Relaxed crystal structures

Li4Ba3As4 (Immm), relaxed in r2SCAN:
{"group": "Immm", "cell": {"a": 4.716, "b": 7.211, "c": 15.754}, "sites": [["Li", "8l", 0, 0.3052, 0.3215], ["Ba", "2a", 0, 0, 0], ["Ba", "4j", 0.5, 0, 0.3689], ["As", "4h", 0, 0.1723, 0.5], ["As", "4i", 0, 0, 0.2127]]}

Ba3BiAs (Pnma), relaxed in r2SCAN:
{"group": "Pnma", "cell": {"a": 8.999, "b": 12.048, "c": 8.402}, "sites": [["Bi", "4c", 0.0754, 0.25, 0.9749], ["As", "4b", 0, 0, 0.5], ["Ba", "4c", 0.4434, 0.25, 0.1238], ["Ba", "8d", 0.308, 0.0624, 0.6886]]}

Ba3BiAs (R-3), relaxed in r2SCAN:
{"group": "R-3", "cell": {"a": 8.623, "c": 22.785}, "sites": [["Bi", "6c", 0, 0, 0.3613], ["As", "6c", 0, 0, 0.1504], ["Ba", "18f", 0.3024, 0.0225, 0.2466]]}

Ba3BiAs (R3c), relaxed in r2SCAN:
{"group": "R3c", "cell": {"a": 8.702, "c": 21.812}, "sites": [["As", "6a", 0, 0, 0], ["Bi", "6a", 0, 0, 0.2788], ["Ba", "18b", 0.0684, 0.3553, 0.0703]]}

Ba4As2Te (Fd-3m), relaxed in r2SCAN:
{"group": "Fd-3m", "origin": 2, "cell": {"a": 13.998}, "sites": [["Te", "8a", 0.125, 0.125, 0.125], ["As", "16d", 0.5, 0.5, 0.5], ["Ba", "32e", 0.2659, 0.2659, 0.2659]]}

Ba3AsTe (Fddd), relaxed in r2SCAN:
{"group": "Fddd", "origin": 2, "cell": {"a": 13.976, "b": 9.719, "c": 29.071}, "sites": [["As", "16g", 0.125, 0.125, 0.0411], ["Te", "16g", 0.125, 0.125, 0.3768], ["Ba", "16f", 0.125, 0.3495, 0.125], ["Ba", "32h", 0.1081, 0.3841, 0.4615]]}

Ba5As2Te2 (C2/m), relaxed in r2SCAN:
{"group": "C2/m", "cell": {"a": 16.99, "b": 4.871, "c": 12.029, "beta": 121.39}, "sites": [["Ba", "2c", 0, 0, 0.5], ["Ba", "4i", 0.2173, 0, 0.3131], ["Ba", "4i", 0.3678, 0, 0.1121], ["As", "4i", 0.2097, 0, 0.7966], ["Te", "4i", 0.409, 0, 0.6241]]}

NaBa2As (R-3m), relaxed in r2SCAN:
{"group": "R-3m", "cell": {"a": 4.797, "c": 29.825}, "sites": [["As", "3a", 0, 0, 0], ["Na", "3b", 0, 0, 0.5], ["Ba", "6c", 0, 0, 0.2757]]}
